Relaxed point defects in Lu2WO6 (P42/mnm)

Each is one defect in a periodic cell, named by the atoms that it adds and removes. Nearby atoms may have rearranged, and its site needn't be the most stable one. Unless it was free, the lattice is the bulk crystal's, which may come from another functional.

One interstitial He atom (HeLu16O48W8), relaxed in r2SCAN with the lattice free:
73
Lattice="9.8089 0.001 0 0.001 9.7813 0 -14.712 14.6705 9.7095" pbc="T T T"
O 8.442 3.538 0.039
O 6.273 6.245 0.039
O 1.395 1.307 0.082
O 3.51 8.475 0.082
O 0.96 4.008 1.389
O 5.768 3.958 1.422
O -0.862 5.824 1.422
O 3.946 5.774 1.389
O 0.732 8.731 1.412
O 5.852 8.876 1.39
O -0.945 10.687 1.39
O 4.175 10.832 1.412
Lu 7.296 2.416 1.596
Lu 2.52 2.509 1.597
Lu 2.385 7.273 1.597
Lu -2.39 7.365 1.596
He 2.453 9.781 2.23
Lu 4.881 4.946 3.216
Lu -4.842 9.722 3.218
Lu -0.06 9.84 3.218
Lu 0.025 14.617 3.216
O 1.551 6.388 3.427
O -3.375 6.462 3.389
O 3.452 8.131 3.395
O -1.574 8.295 3.431
O -3.328 11.267 3.431
O 1.454 11.432 3.395
O -1.528 13.1 3.389
O 3.356 13.175 3.427
W -2.457 7.326 4.843
W 2.473 7.335 4.828
O 1.113 8.715 4.752
O -6.015 10.847 4.752
W -2.446 12.236 4.843
W 2.434 12.228 4.828
O -3.817 13.585 4.786
O -1.085 15.759 4.786
O -3.814 8.706 4.896
O -1.088 10.856 4.896
O 1.097 13.62 4.9
O -5.998 15.723 4.9
O -8.265 11.27 6.235
O -1.542 13.184 6.244
O -3.36 16.159 6.244
O -6.446 18.072 6.235
O -3.372 11.369 6.294
O -6.436 13.082 6.284
O -8.274 16.261 6.284
O -1.53 17.974 6.294
Lu -4.926 9.85 6.45
Lu -4.896 14.604 6.461
Lu -0.006 14.739 6.461
Lu 0.025 19.493 6.45
Lu -7.432 12.2 8.062
Lu -12.184 12.27 8.077
Lu -7.278 17.143 8.062
Lu -2.526 17.072 8.077
O -8.96 13.735 8.241
O -5.751 15.607 8.241
O -4.051 18.622 8.237
O -10.659 20.502 8.237
O -3.96 13.761 8.283
O -10.751 15.581 8.283
O -8.857 18.656 8.278
O -5.853 20.467 8.278
O -8.382 16.013 9.602
O -11.191 18.211 9.618
O -13.328 20.912 9.618
O -6.327 23.111 9.602
W -9.793 14.699 9.696
W -9.803 19.557 9.682
W -4.907 19.566 9.682
W -4.916 24.425 9.696
